Relaxed point defects in Sr12S16Ba4LaSb (P-1)

Each is one defect in a periodic cell, named by the atoms that it adds and removes. Nearby atoms may have rearranged, and its site needn't be the most stable one. Unless it was free, the lattice is the bulk crystal's, which may come from another functional.

One S vacancy (Ba8La2S31Sb2Sr24), relaxed in r2SCAN+rVV10:
67
Lattice="2.9023 -2.7429 -11.6228 6.5288 -18.507 -23.2449 -15.9447 2.7435 11.6228" pbc="T T T"
S 8.643 -20.535 -31.968
S 5.086 -19.352 -29.976
Ba 4.389 -18.667 -26.989
Ba 0.718 -17.394 -24.954
Sr 4.376 -14.996 -24.592
S 3.67 -17.945 -24.026
S -0.003 -16.589 -22.009
S 3.638 -14.379 -21.764
Sr 2.918 -17.261 -21.201
S -3.611 -15.401 -20.036
S -0.033 -13.063 -19.632
S 3.626 -10.573 -19.285
Sr -0.731 -15.981 -19.176
Ba 2.923 -13.608 -18.808
S -7.214 -14.25 -17.929
Sb -3.587 -11.74 -17.55
Sr -4.39 -14.815 -17.08
La -0.675 -12.423 -16.717
Sr 2.985 -9.962 -16.385
S -1.459 -15.32 -16.336
S 2.161 -12.881 -15.827
Sr -7.952 -13.55 -15.027
Sr -4.38 -11.197 -14.548
Sr -0.746 -8.725 -14.256
S -5.151 -14.086 -14.134
Sr 2.903 -6.368 -14.039
S -1.387 -11.679 -13.848
S 2.144 -9.295 -13.556
Ba -7.972 -9.903 -12.636
Sr -4.382 -7.502 -12.253
S -8.71 -12.898 -12.111
Sr -0.698 -5.122 -11.972
S -4.992 -10.468 -11.744
Sr 2.903 -2.745 -11.622
S -1.54 -8.052 -11.452
Sr -5.823 -13.398 -11.264
S 2.189 -5.613 -11.146
Sr -2.152 -11.004 -10.927
Ba 1.454 -8.603 -10.603
S -8.675 -9.212 -9.682
S -5.134 -6.823 -9.419
Sr -9.41 -12.146 -9.217
S -1.362 -4.432 -9.103
Sr -5.784 -9.792 -8.949
Sr -2.145 -7.372 -8.633
Sr 1.438 -4.96 -8.217
S -8.696 -5.632 -7.453
S -5.014 -3.155 -6.975
Sr -9.508 -8.529 -6.855
La -5.831 -6.056 -6.657
Sr -2.108 -3.672 -6.175
Sb -2.964 -6.692 -5.652
S 0.745 -4.26 -5.312
Ba -9.351 -4.921 -4.433
Sr -5.763 -2.515 -4.126
S -10.153 -7.937 -3.947
S -2.908 -3.11 -3.201
Sr -9.426 -1.254 -2.048
S -10.149 -4.131 -1.489
S -6.5 -1.934 -1.28
S -10.183 -0.569 0.785
Sr -10.913 -3.51 1.326
Ba -7.209 -1.109 1.671
Ba -10.893 0.151 3.76
Sr -14.481 1.368 5.814
S -11.594 0.867 6.736
S -15.152 2.028 8.723
